Relaxed structures from a DFT study of these cases:
- a 2-atom Mo cluster on bare cubic TaN(100), distorted
- a single Mo adatom on bare cubic TaN(100), distorted
- a 3-atom Mo cluster on bare cubic TaN(100), distorted
- a 4-atom Mo cluster on bare cubic TaN(100), distorted
- a 5-atom Mo cluster on bare cubic TaN(100), distorted
- a 6-atom Mo cluster on bare cubic TaN(100), distorted

They can include metastable forms and reference structures, such as a clean host or a free molecule. Learned potentials proposed many of the starting structures, and made any amorphous part.

A slab (Mo2N48Ta48), relaxed in RPBE with the first 32 atoms held:
98
Lattice="12.4087 0 0 0 12.4087 0 0 0 23.4" pbc="T T F"
N 0 0 2
N 3.102 0 2
N 6.204 0 2
N 9.307 0 2
Ta 1.551 1.551 2
Ta 4.653 1.551 2
Ta 7.755 1.551 2
Ta 10.858 1.551 2
N 0 3.102 2
N 3.102 3.102 2
N 6.204 3.102 2
N 9.307 3.102 2
Ta 1.551 4.653 2
Ta 4.653 4.653 2
Ta 7.755 4.653 2
Ta 10.858 4.653 2
N 0 6.204 2
N 3.102 6.204 2
N 6.204 6.204 2
N 9.307 6.204 2
Ta 1.551 7.755 2
Ta 4.653 7.755 2
Ta 7.755 7.755 2
Ta 10.858 7.755 2
N 0 9.306 2
N 3.102 9.306 2
N 6.204 9.306 2
N 9.307 9.306 2
Ta 1.551 10.858 2
Ta 4.653 10.858 2
Ta 7.755 10.858 2
Ta 10.858 10.858 2
N 10.864 1.367 4.128
N 7.747 1.734 4.129
Ta 2.932 0.018 4.17
Ta 9.161 0.008 4.205
N 4.663 1.412 4.223
N 1.54 1.693 4.221
Ta 3.27 3.084 4.171
Ta 6.072 3.14 4.194
Ta 9.451 3.093 4.201
Ta 12.3 3.1 4.248
N 1.561 4.464 4.177
N 7.81 4.526 4.174
N 4.596 4.816 4.169
N 10.839 4.822 4.161
Ta 2.918 6.189 4.22
Ta 9.191 6.26 4.173
N 4.616 7.582 4.16
N 10.896 7.607 4.187
N 1.588 7.927 4.16
N 7.717 7.907 4.186
Ta 3.287 9.319 4.219
Ta 9.423 9.252 4.175
N 1.607 10.694 4.167
N 7.772 10.687 4.161
N 4.638 11.046 4.175
N 10.804 10.985 4.173
Ta 0.132 12.372 4.197
Ta 6.306 0 4.25
Ta 0.128 6.2 4.269
Ta 6.271 6.196 4.273
Ta 6.074 9.311 4.263
Ta 12.342 9.314 4.275
N 3.094 0.022 6.317
Ta 7.758 1.482 6.275
Ta 10.854 1.616 6.274
N 3.11 3.079 6.318
Ta 10.899 4.621 6.297
Ta 7.66 4.75 6.306
Ta 4.729 7.713 6.325
Ta 7.655 7.678 6.33
Ta 1.473 7.793 6.325
Ta 10.955 7.829 6.33
Ta 10.952 10.762 6.306
Ta 7.714 10.892 6.297
Ta 1.445 4.68 6.365
Ta 4.777 4.739 6.373
Ta 1.428 10.775 6.37
Ta 4.764 10.845 6.366
Ta 4.841 1.488 6.495
Ta 1.362 1.61 6.496
N 9.279 3.143 6.52
N 3.071 6.204 6.524
N 9.312 6.223 6.501
N 3.132 9.307 6.515
N 9.301 9.288 6.498
N 9.335 12.366 6.524
N 6.292 3.114 6.551
N 12.32 12.396 6.56
N 12.372 6.219 6.74
N 6.238 9.29 6.73
N 12.315 3.132 6.768
N 6.301 12.379 6.782
N 6.196 6.219 6.99
N 0.008 9.291 6.982
Mo 3.051 0.401 8.31
Mo 3.151 2.694 8.312

A slab (Mo3N48Ta48), relaxed in PBEsol with the first 32 atoms held:
99
Lattice="12.4087 0 0 0 12.4087 0 0 0 23.4" pbc="T T F"
N 0 0 2
N 3.102 0 2
N 6.204 0 2
N 9.307 0 2
Ta 1.551 1.551 2
Ta 4.653 1.551 2
Ta 7.755 1.551 2
Ta 10.858 1.551 2
N 0 3.102 2
N 3.102 3.102 2
N 6.204 3.102 2
N 9.307 3.102 2
Ta 1.551 4.653 2
Ta 4.653 4.653 2
Ta 7.755 4.653 2
Ta 10.858 4.653 2
N 0 6.204 2
N 3.102 6.204 2
N 6.204 6.204 2
N 9.307 6.204 2
Ta 1.551 7.755 2
Ta 4.653 7.755 2
Ta 7.755 7.755 2
Ta 10.858 7.755 2
N 0 9.306 2
N 3.102 9.306 2
N 6.204 9.306 2
N 9.307 9.306 2
Ta 1.551 10.858 2
Ta 4.653 10.858 2
Ta 7.755 10.858 2
Ta 10.858 10.858 2
Ta 0.147 0.004 4.125
Ta 2.934 0.029 4.094
N 4.651 1.391 4.132
N 10.841 1.398 4.113
N 7.744 1.728 4.12
N 1.533 4.488 4.107
N 7.747 4.49 4.115
N 4.647 4.811 4.115
N 10.866 4.834 4.113
Ta 6.35 6.193 4.144
N 4.659 7.576 4.117
N 10.872 7.606 4.129
N 1.535 7.925 4.117
N 7.743 7.915 4.117
Ta 12.25 9.335 4.125
N 1.552 10.718 4.129
N 7.74 10.701 4.114
N 4.643 11.029 4.104
Ta 6.337 0.014 4.182
Ta 9.171 0.01 4.183
N 1.521 1.711 4.183
Ta 3.21 3.086 4.19
Ta 6.055 3.101 4.176
Ta 9.424 3.12 4.191
Ta 12.253 3.103 4.158
Ta 0.146 6.212 4.167
Ta 2.965 6.2 4.184
Ta 9.188 6.214 4.187
Ta 3.247 9.289 4.153
Ta 6.064 9.303 4.172
Ta 9.431 9.306 4.193
N 10.837 11.023 4.153
N 12.364 0.041 6.201
Ta 7.773 1.558 6.211
Ta 4.644 4.618 6.209
Ta 10.812 4.621 6.207
Ta 1.585 4.708 6.201
Ta 7.791 4.665 6.208
Ta 1.614 7.691 6.24
Ta 4.681 7.747 6.201
Ta 7.792 7.736 6.206
Ta 4.697 10.801 6.228
Ta 7.75 10.86 6.208
Ta 4.623 1.616 6.271
Ta 10.749 1.644 6.251
Ta 10.771 7.813 6.276
N 0.003 9.319 6.265
Ta 1.769 10.655 6.335
N 3.106 12.404 6.254
Ta 1.629 1.716 6.402
N 12.398 3.142 6.443
N 12.388 6.218 6.432
Ta 10.673 10.799 6.356
N 6.188 0.02 6.458
N 9.273 0.013 6.513
N 6.213 3.112 6.511
N 3.147 6.194 6.549
N 6.219 6.186 6.476
N 3.214 9.189 6.468
N 6.221 9.278 6.51
N 9.258 3.134 6.617
N 3.112 3.206 6.565
N 9.319 6.203 6.566
N 9.191 9.286 6.572
Mo 0.185 12.205 8.137
Mo 0.114 9.833 8.207
Mo 2.582 12.361 8.2

A slab (Mo3N48Ta48), relaxed in PBEsol with the first 32 atoms held:
99
Lattice="12.4087 0 0 0 12.4087 0 0 0 23.4" pbc="T T F"
N 0 0 2
N 3.102 0 2
N 6.204 0 2
N 9.307 0 2
Ta 1.551 1.551 2
Ta 4.653 1.551 2
Ta 7.755 1.551 2
Ta 10.858 1.551 2
N 0 3.102 2
N 3.102 3.102 2
N 6.204 3.102 2
N 9.307 3.102 2
Ta 1.551 4.653 2
Ta 4.653 4.653 2
Ta 7.755 4.653 2
Ta 10.858 4.653 2
N 0 6.204 2
N 3.102 6.204 2
N 6.204 6.204 2
N 9.307 6.204 2
Ta 1.551 7.755 2
Ta 4.653 7.755 2
Ta 7.755 7.755 2
Ta 10.858 7.755 2
N 0 9.306 2
N 3.102 9.306 2
N 6.204 9.306 2
N 9.307 9.306 2
Ta 1.551 10.858 2
Ta 4.653 10.858 2
Ta 7.755 10.858 2
Ta 10.858 10.858 2
N 4.649 1.363 4.116
N 10.84 1.4 4.133
N 1.56 1.713 4.117
N 7.769 1.729 4.117
Ta 9.468 3.13 4.119
N 1.572 4.489 4.112
N 7.751 4.515 4.124
N 4.659 4.828 4.098
Ta 6.37 6.239 4.092
Ta 9.16 6.214 4.124
N 4.651 7.595 4.132
N 10.885 7.591 4.112
N 1.56 7.938 4.116
Ta 9.47 9.296 4.149
N 1.558 10.69 4.114
N 7.786 10.685 4.107
N 4.656 11.018 4.118
N 10.836 11.04 4.116
Ta 2.95 12.397 4.141
Ta 0.113 0.01 4.195
Ta 9.151 0.012 4.155
Ta 3.245 3.092 4.177
Ta 6.056 3.087 4.152
Ta 12.282 3.103 4.203
N 10.879 4.824 4.15
Ta 0.143 6.209 4.181
Ta 2.958 6.223 4.174
N 7.785 7.92 4.184
Ta 3.253 9.307 4.176
Ta 6.102 9.29 4.202
Ta 12.289 9.325 4.204
Ta 6.341 12.401 4.191
Ta 1.512 1.534 6.204
Ta 4.627 1.549 6.199
Ta 7.679 1.488 6.238
Ta 1.546 4.644 6.204
Ta 4.614 4.583 6.22
N 6.197 6.195 6.25
N 9.345 6.237 6.198
Ta 1.527 7.769 6.206
Ta 10.971 7.852 6.248
Ta 4.671 10.817 6.209
Ta 10.919 10.816 6.208
Ta 1.504 10.861 6.205
Ta 7.702 10.919 6.199
Ta 10.953 1.619 6.28
N 9.303 3.116 6.258
Ta 7.543 4.457 6.328
Ta 11.041 4.593 6.348
Ta 4.698 7.831 6.271
N 9.319 0.012 6.409
N 3.117 6.221 6.434
Ta 7.67 7.917 6.404
N 9.315 9.347 6.425
N 6.094 2.986 6.468
N 3.086 3.072 6.515
N 0.034 6.216 6.508
N 3.097 9.314 6.508
N 3.084 12.39 6.46
N 12.39 0 6.571
N 0.118 3.082 6.589
N 0.051 9.333 6.642
N 6.2 9.414 6.587
N 6.15 12.402 6.559
Mo 9.121 5.996 8.136
Mo 9.186 3.623 8.203
Mo 6.725 6.149 8.199

A slab (Mo3N48Ta48), relaxed in PBEsol with the first 32 atoms held:
99
Lattice="12.4087 0 0 0 12.4087 0 0 0 23.4" pbc="T T F"
N 0 0 2
N 3.102 0 2
N 6.204 0 2
N 9.307 0 2
Ta 1.551 1.551 2
Ta 4.653 1.551 2
Ta 7.755 1.551 2
Ta 10.858 1.551 2
N 0 3.102 2
N 3.102 3.102 2
N 6.204 3.102 2
N 9.307 3.102 2
Ta 1.551 4.653 2
Ta 4.653 4.653 2
Ta 7.755 4.653 2
Ta 10.858 4.653 2
N 0 6.204 2
N 3.102 6.204 2
N 6.204 6.204 2
N 9.307 6.204 2
Ta 1.551 7.755 2
Ta 4.653 7.755 2
Ta 7.755 7.755 2
Ta 10.858 7.755 2
N 0 9.306 2
N 3.102 9.306 2
N 6.204 9.306 2
N 9.307 9.306 2
Ta 1.551 10.858 2
Ta 4.653 10.858 2
Ta 7.755 10.858 2
Ta 10.858 10.858 2
N 4.669 1.399 4.084
N 10.846 1.386 4.117
N 1.576 1.72 4.122
N 7.779 1.741 4.09
Ta 3.269 3.108 4.148
Ta 9.485 3.103 4.127
N 1.565 4.479 4.112
N 7.786 4.485 4.079
N 4.6 4.814 4.149
N 10.852 4.835 4.101
Ta 2.93 6.214 4.118
Ta 9.125 6.224 4.148
N 4.622 7.603 4.059
N 10.839 7.604 4.108
N 1.55 7.951 4.128
Ta 6.063 9.288 4.124
Ta 3.248 9.357 4.098
N 1.542 10.718 4.135
N 7.742 10.696 4.108
N 10.869 11.041 4.115
Ta 0.127 0.02 4.219
Ta 6.356 0.001 4.178
Ta 9.18 0.007 4.189
Ta 6.072 3.143 4.175
Ta 12.285 3.094 4.175
Ta 0.124 6.219 4.203
Ta 6.282 6.198 4.244
N 7.758 7.9 4.172
Ta 9.435 9.318 4.159
Ta 12.289 9.332 4.208
N 4.69 11.019 4.183
Ta 2.981 12.401 4.166
Ta 1.5 1.516 6.209
Ta 7.761 1.472 6.18
Ta 10.905 1.524 6.209
Ta 4.669 1.624 6.172
Ta 7.808 4.606 6.239
Ta 10.961 4.646 6.18
Ta 1.495 4.721 6.192
Ta 1.415 7.709 6.245
Ta 10.873 7.804 6.197
N 6.249 9.359 6.236
Ta 7.88 10.926 6.236
Ta 10.901 10.89 6.211
N 3.151 3.189 6.348
N 3.05 6.15 6.327
Ta 4.484 7.724 6.251
N 3.043 9.373 6.251
Ta 1.484 10.961 6.285
N 9.37 3.075 6.414
Ta 4.931 4.818 6.368
N 9.333 6.233 6.39
N 9.293 9.284 6.404
Ta 4.571 11.075 6.393
N 6.217 0.031 6.48
N 3.071 0.126 6.507
N 0.027 3.091 6.545
N 6.247 3.055 6.46
Ta 7.505 7.48 6.489
N 9.358 0.024 6.563
N 12.344 6.216 6.622
N 0.006 9.342 6.57
N 12.391 0.03 6.697
N 6.743 5.642 7.535
Mo 3.559 9.38 8.215
Mo 5.907 9.375 8.207
Mo 5.641 6.997 8.385

A slab (Mo3N48Ta48, net moment 1.2 μB), relaxed in r2SCAN+rVV10 with the first 32 atoms held:
99
Lattice="12.4087 0 0 0 12.4087 0 0 0 23.4" pbc="T T F"
N 0 0 2
N 3.102 0 2
N 6.204 0 2
N 9.307 0 2
Ta 1.551 1.551 2
Ta 4.653 1.551 2
Ta 7.755 1.551 2
Ta 10.858 1.551 2
N 0 3.102 2
N 3.102 3.102 2
N 6.204 3.102 2
N 9.307 3.102 2
Ta 1.551 4.653 2
Ta 4.653 4.653 2
Ta 7.755 4.653 2
Ta 10.858 4.653 2
N 0 6.204 2
N 3.102 6.204 2
N 6.204 6.204 2
N 9.307 6.204 2
Ta 1.551 7.755 2
Ta 4.653 7.755 2
Ta 7.755 7.755 2
Ta 10.858 7.755 2
N 0 9.306 2
N 3.102 9.306 2
N 6.204 9.306 2
N 9.307 9.306 2
Ta 1.551 10.858 2
Ta 4.653 10.858 2
Ta 7.755 10.858 2
Ta 10.858 10.858 2
Ta 2.912 0.002 4.13
Ta 9.132 0.015 4.127
N 10.824 1.398 4.15
N 1.572 1.744 4.119
N 7.775 1.752 4.131
Ta 9.484 3.148 4.101
N 1.543 4.473 4.135
N 7.743 4.54 4.128
N 10.897 4.843 4.148
N 4.691 4.86 4.068
Ta 9.159 6.231 4.138
Ta 6.39 6.285 4.08
N 10.894 7.594 4.131
N 1.601 7.958 4.106
Ta 3.3 9.319 4.14
Ta 9.487 9.296 4.128
N 1.583 10.681 4.129
N 7.783 10.683 4.136
N 4.646 11.048 4.117
N 10.827 11.054 4.14
Ta 0.118 0.017 4.211
Ta 6.331 0.005 4.249
N 4.622 1.367 4.152
Ta 3.258 3.12 4.202
Ta 6.046 3.094 4.16
Ta 0.16 6.221 4.207
Ta 2.928 6.209 4.161
N 4.623 7.585 4.157
N 7.809 7.946 4.223
Ta 12.303 9.333 4.243
Ta 12.272 3.103 4.257
Ta 6.101 9.288 4.251
Ta 1.491 1.528 6.212
Ta 4.663 1.536 6.228
N 9.287 3.105 6.244
Ta 1.525 4.606 6.224
Ta 4.562 4.561 6.194
N 6.185 6.152 6.248
N 9.377 6.251 6.209
Ta 1.498 7.763 6.206
Ta 1.482 10.836 6.222
Ta 4.71 10.817 6.214
Ta 10.98 10.778 6.237
Ta 7.694 10.985 6.222
Ta 7.646 1.48 6.259
Ta 10.96 1.641 6.311
Ta 4.798 7.849 6.305
Ta 11 7.867 6.271
N 9.317 0.026 6.38
Ta 7.554 4.455 6.37
Ta 11.043 4.567 6.362
N 3.111 6.218 6.398
N 3.131 9.304 6.447
N 9.32 9.351 6.385
N 3.077 12.382 6.428
N 3.083 3.041 6.542
N 6.091 3.015 6.501
N 0.023 6.194 6.541
Ta 7.647 7.889 6.48
N 12.376 0 6.605
N 6.259 9.452 6.644
N 0.129 3.067 6.693
N 6.123 12.406 6.682
N 0.082 9.32 6.771
Mo 9.169 3.607 8.233
Mo 9.145 5.969 8.175
Mo 6.755 6.17 8.237

A slab (Mo3N48Ta48), relaxed in RPBE with the first 32 atoms held:
99
Lattice="12.4087 0 0 0 12.4087 0 0 0 23.4" pbc="T T F"
N 0 0 2
N 3.102 0 2
N 6.204 0 2
N 9.307 0 2
Ta 1.551 1.551 2
Ta 4.653 1.551 2
Ta 7.755 1.551 2
Ta 10.858 1.551 2
N 0 3.102 2
N 3.102 3.102 2
N 6.204 3.102 2
N 9.307 3.102 2
Ta 1.551 4.653 2
Ta 4.653 4.653 2
Ta 7.755 4.653 2
Ta 10.858 4.653 2
N 0 6.204 2
N 3.102 6.204 2
N 6.204 6.204 2
N 9.307 6.204 2
Ta 1.551 7.755 2
Ta 4.653 7.755 2
Ta 7.755 7.755 2
Ta 10.858 7.755 2
N 0 9.306 2
N 3.102 9.306 2
N 6.204 9.306 2
N 9.307 9.306 2
Ta 1.551 10.858 2
Ta 4.653 10.858 2
Ta 7.755 10.858 2
Ta 10.858 10.858 2
N 4.661 4.827 4.136
Ta 6.352 6.249 4.118
Ta 9.157 0.013 4.193
N 4.645 1.368 4.175
N 10.835 1.405 4.191
N 1.556 1.706 4.17
N 7.771 1.727 4.172
Ta 3.234 3.094 4.247
Ta 6.067 3.09 4.206
Ta 9.461 3.129 4.151
N 1.559 4.489 4.157
N 7.745 4.526 4.168
N 10.878 4.814 4.211
Ta 0.133 6.208 4.24
Ta 2.952 6.218 4.229
Ta 9.173 6.215 4.168
N 4.639 7.6 4.186
N 10.879 7.593 4.181
N 1.562 7.93 4.158
Ta 3.244 9.311 4.244
Ta 9.457 9.29 4.182
N 1.554 10.697 4.159
N 7.78 10.689 4.162
N 4.66 11.009 4.175
N 10.833 11.029 4.171
Ta 2.95 12.395 4.178
Ta 0.107 0.008 4.25
Ta 12.286 3.099 4.292
N 7.786 7.906 4.268
Ta 6.108 9.28 4.281
Ta 12.299 9.319 4.269
Ta 6.329 12.402 4.276
Ta 4.629 1.547 6.301
Ta 1.515 1.552 6.312
N 9.291 3.11 6.343
Ta 1.544 4.615 6.307
Ta 4.59 4.574 6.316
N 6.188 6.196 6.336
N 9.324 6.22 6.292
Ta 1.513 7.801 6.307
Ta 1.491 10.817 6.313
Ta 4.672 10.829 6.318
Ta 10.944 10.797 6.313
Ta 7.685 10.936 6.303
Ta 7.662 1.472 6.351
Ta 10.957 1.634 6.403
Ta 7.562 4.484 6.435
Ta 4.696 7.84 6.391
Ta 10.985 7.861 6.369
N 9.321 0.009 6.486
Ta 11.033 4.574 6.471
N 3.108 6.222 6.531
Ta 7.651 7.912 6.546
N 9.307 9.343 6.508
N 6.098 2.998 6.582
N 0.032 6.209 6.623
N 3.071 12.385 6.562
N 3.09 3.065 6.697
N 3.101 9.318 6.662
N 12.394 12.407 6.692
N 0.122 3.074 6.814
N 6.201 9.428 6.764
N 6.136 12.407 6.771
N 0.041 9.329 6.913
Mo 9.152 3.603 8.35
Mo 9.126 6.001 8.285
Mo 6.702 6.136 8.35

A slab (Mo4N48Ta48), relaxed in PBEsol with the first 32 atoms held:
100
Lattice="12.4087 0 0 0 12.4087 0 0 0 23.4" pbc="T T F"
N 0 0 2
N 3.102 0 2
N 6.204 0 2
N 9.307 0 2
Ta 1.551 1.551 2
Ta 4.653 1.551 2
Ta 7.755 1.551 2
Ta 10.858 1.551 2
N 0 3.102 2
N 3.102 3.102 2
N 6.204 3.102 2
N 9.307 3.102 2
Ta 1.551 4.653 2
Ta 4.653 4.653 2
Ta 7.755 4.653 2
Ta 10.858 4.653 2
N 0 6.204 2
N 3.102 6.204 2
N 6.204 6.204 2
N 9.307 6.204 2
Ta 1.551 7.755 2
Ta 4.653 7.755 2
Ta 7.755 7.755 2
Ta 10.858 7.755 2
N 0 9.306 2
N 3.102 9.306 2
N 6.204 9.306 2
N 9.307 9.306 2
Ta 1.551 10.858 2
Ta 4.653 10.858 2
Ta 7.755 10.858 2
Ta 10.858 10.858 2
N 4.665 10.993 4.045
Ta 2.946 0.001 4.117
Ta 6.367 0.014 4.118
N 10.844 1.376 4.121
N 1.568 1.718 4.136
N 7.785 1.715 4.132
Ta 3.253 3.103 4.144
Ta 9.465 3.102 4.144
N 1.552 4.476 4.111
N 7.763 4.48 4.121
N 4.661 4.817 4.112
N 10.861 4.818 4.111
N 10.847 7.586 4.118
N 1.543 7.91 4.133
N 7.791 7.912 4.126
Ta 3.24 9.271 4.098
Ta 6.073 9.26 4.097
N 7.739 10.684 4.145
N 10.876 11.023 4.113
Ta 0.134 0.006 4.222
N 4.646 1.383 4.152
Ta 6.09 3.083 4.216
Ta 12.276 3.085 4.169
Ta 0.122 6.195 4.218
Ta 2.968 6.208 4.167
Ta 6.332 6.215 4.223
Ta 9.163 6.189 4.173
N 4.643 7.578 4.17
Ta 9.461 9.308 4.167
Ta 12.283 9.306 4.195
N 1.554 10.693 4.153
Ta 9.167 12.4 4.205
Ta 10.884 1.538 6.209
Ta 4.722 4.612 6.207
Ta 1.505 4.709 6.207
Ta 7.72 4.679 6.219
Ta 10.926 4.683 6.199
Ta 10.903 7.73 6.212
N 3.067 9.268 6.247
Ta 4.652 10.83 6.17
Ta 10.87 10.89 6.214
N 3.11 0.015 6.266
Ta 1.469 1.485 6.282
Ta 7.764 1.499 6.292
Ta 4.699 1.676 6.303
Ta 1.457 7.67 6.269
Ta 7.736 7.677 6.269
N 6.253 9.305 6.263
Ta 1.412 10.904 6.321
Ta 7.891 10.897 6.305
N 6.199 12.391 6.269
N 3.09 3.116 6.397
N 9.329 3.113 6.426
Ta 4.723 7.62 6.353
N 9.329 9.28 6.442
N 9.36 0.034 6.547
N 0.015 3.099 6.525
N 6.272 3.111 6.55
N 3.109 6.173 6.454
N 9.317 6.183 6.505
N 12.392 9.305 6.519
N 12.34 0.013 6.633
N 6.21 6.142 6.62
N 12.381 6.188 6.675
Mo 3.401 9.58 8.212
Mo 5.867 9.591 8.233
Mo 3.418 12.04 8.233
Mo 5.889 12.061 8.238

A slab (Mo4N48Ta48), relaxed in PBEsol with the first 32 atoms held:
100
Lattice="12.4087 0 0 0 12.4087 0 0 0 23.4" pbc="T T F"
N 0 0 2
N 3.102 0 2
N 6.204 0 2
N 9.307 0 2
Ta 1.551 1.551 2
Ta 4.653 1.551 2
Ta 7.755 1.551 2
Ta 10.858 1.551 2
N 0 3.102 2
N 3.102 3.102 2
N 6.204 3.102 2
N 9.307 3.102 2
Ta 1.551 4.653 2
Ta 4.653 4.653 2
Ta 7.755 4.653 2
Ta 10.858 4.653 2
N 0 6.204 2
N 3.102 6.204 2
N 6.204 6.204 2
N 9.307 6.204 2
Ta 1.551 7.755 2
Ta 4.653 7.755 2
Ta 7.755 7.755 2
Ta 10.858 7.755 2
N 0 9.306 2
N 3.102 9.306 2
N 6.204 9.306 2
N 9.307 9.306 2
Ta 1.551 10.858 2
Ta 4.653 10.858 2
Ta 7.755 10.858 2
Ta 10.858 10.858 2
Ta 9.14 0.005 4.128
N 4.637 1.366 4.114
N 10.864 1.391 4.112
N 1.549 1.714 4.111
N 7.759 1.71 4.131
Ta 9.48 3.103 4.147
Ta 12.255 3.123 4.144
N 1.567 4.487 4.113
N 7.744 4.486 4.116
N 4.642 4.816 4.113
N 10.846 4.832 4.106
N 4.631 7.593 4.114
N 10.838 7.572 4.113
N 1.566 7.928 4.118
N 7.771 7.933 4.112
N 1.544 10.663 4.104
N 7.771 10.685 4.134
N 4.646 11.023 4.112
N 10.851 11.019 4.115
Ta 3.253 3.092 4.162
Ta 6.093 3.088 4.193
Ta 0.117 6.199 4.206
Ta 2.954 6.203 4.167
Ta 6.315 6.218 4.185
Ta 9.152 6.188 4.156
Ta 3.255 9.302 4.151
Ta 6.086 9.308 4.198
Ta 9.469 9.305 4.151
Ta 12.265 9.293 4.195
Ta 0.143 12.4 4.151
Ta 2.949 12.395 4.169
Ta 6.328 12.398 4.205
Ta 4.684 1.55 6.202
N 9.242 3.128 6.206
Ta 1.545 4.749 6.216
Ta 4.684 4.666 6.2
Ta 1.499 7.715 6.206
Ta 7.694 7.703 6.201
Ta 4.703 7.76 6.208
Ta 10.916 7.752 6.203
Ta 1.572 10.86 6.182
Ta 4.702 10.855 6.202
Ta 7.654 10.883 6.24
Ta 1.549 1.512 6.254
Ta 7.608 1.475 6.336
Ta 10.916 4.711 6.327
Ta 7.624 4.756 6.27
Ta 10.914 10.788 6.259
N 9.276 12.378 6.303
Ta 10.992 1.429 6.376
N 0.073 3.144 6.364
N 3.11 3.112 6.427
N 9.293 6.234 6.418
N 3.115 9.295 6.45
N 9.301 9.29 6.392
N 0.071 12.321 6.403
N 6.182 3.112 6.515
N 3.11 6.23 6.489
N 3.103 12.4 6.485
N 0.001 6.223 6.614
N 0.035 9.299 6.562
N 6.213 9.299 6.581
N 6.127 12.383 6.621
N 6.148 6.232 6.653
Mo 9.291 3.089 8.198
Mo 9.7 0.618 8.427
Mo 11.718 2.668 8.461
Mo 10.305 1.978 10.229

A slab (Mo4N48Ta48), relaxed in PBEsol with the first 32 atoms held:
100
Lattice="12.4087 0 0 0 12.4087 0 0 0 23.4" pbc="T T F"
N 0 0 2
N 3.102 0 2
N 6.204 0 2
N 9.307 0 2
Ta 1.551 1.551 2
Ta 4.653 1.551 2
Ta 7.755 1.551 2
Ta 10.858 1.551 2
N 0 3.102 2
N 3.102 3.102 2
N 6.204 3.102 2
N 9.307 3.102 2
Ta 1.551 4.653 2
Ta 4.653 4.653 2
Ta 7.755 4.653 2
Ta 10.858 4.653 2
N 0 6.204 2
N 3.102 6.204 2
N 6.204 6.204 2
N 9.307 6.204 2
Ta 1.551 7.755 2
Ta 4.653 7.755 2
Ta 7.755 7.755 2
Ta 10.858 7.755 2
N 0 9.306 2
N 3.102 9.306 2
N 6.204 9.306 2
N 9.307 9.306 2
Ta 1.551 10.858 2
Ta 4.653 10.858 2
Ta 7.755 10.858 2
Ta 10.858 10.858 2
N 1.573 10.714 4.04
Ta 0.133 0.013 4.096
Ta 2.969 0.057 4.1
N 4.681 1.406 4.128
N 10.886 1.399 4.122
N 7.749 1.74 4.115
N 1.589 4.499 4.084
N 7.782 4.494 4.125
N 4.629 4.838 4.112
N 10.833 4.82 4.098
Ta 0.152 6.217 4.144
Ta 9.141 6.205 4.115
N 4.66 7.6 4.124
N 10.853 7.581 4.075
N 7.744 7.935 4.103
Ta 3.266 9.306 4.125
Ta 9.468 9.311 4.135
N 7.785 10.712 4.103
N 4.645 11.043 4.142
Ta 6.329 0.025 4.193
Ta 9.199 0.022 4.164
N 1.553 1.721 4.18
Ta 3.267 3.097 4.16
Ta 6.087 3.135 4.212
Ta 9.445 3.095 4.197
Ta 12.304 3.095 4.219
Ta 2.94 6.238 4.155
Ta 6.321 6.204 4.202
N 1.573 7.909 4.217
Ta 6.061 9.326 4.204
N 10.861 10.998 4.186
Ta 12.314 9.29 4.255
N 3.176 0.092 6.249
Ta 7.74 1.545 6.204
Ta 4.7 4.614 6.207
Ta 10.869 4.571 6.193
Ta 1.526 4.71 6.176
Ta 7.688 4.655 6.212
Ta 4.712 7.74 6.25
Ta 7.658 7.725 6.186
Ta 10.78 7.733 6.23
Ta 1.589 10.924 6.156
Ta 7.752 10.901 6.189
N 12.379 0.025 6.255
Ta 4.772 1.631 6.278
Ta 10.805 1.617 6.26
N 3.094 9.274 6.269
Ta 4.839 10.858 6.311
Ta 1.54 1.764 6.353
N 9.26 6.167 6.412
N 12.395 6.202 6.42
N 3.062 6.256 6.36
N 9.264 9.329 6.387
N 9.357 12.37 6.401
N 9.27 3.119 6.531
N 3.133 3.156 6.486
Ta 1.222 8.007 6.483
N 6.275 9.298 6.546
Ta 11.054 10.61 6.458
N 6.236 0.027 6.568
N 12.393 3.162 6.577
N 6.175 6.182 6.598
N 6.247 3.122 6.661
N 11.813 8.78 7.552
Mo 0.424 0.02 8.223
Mo 3.032 9.762 8.23
Mo 2.871 12.197 8.218
Mo 0.612 10.002 8.468
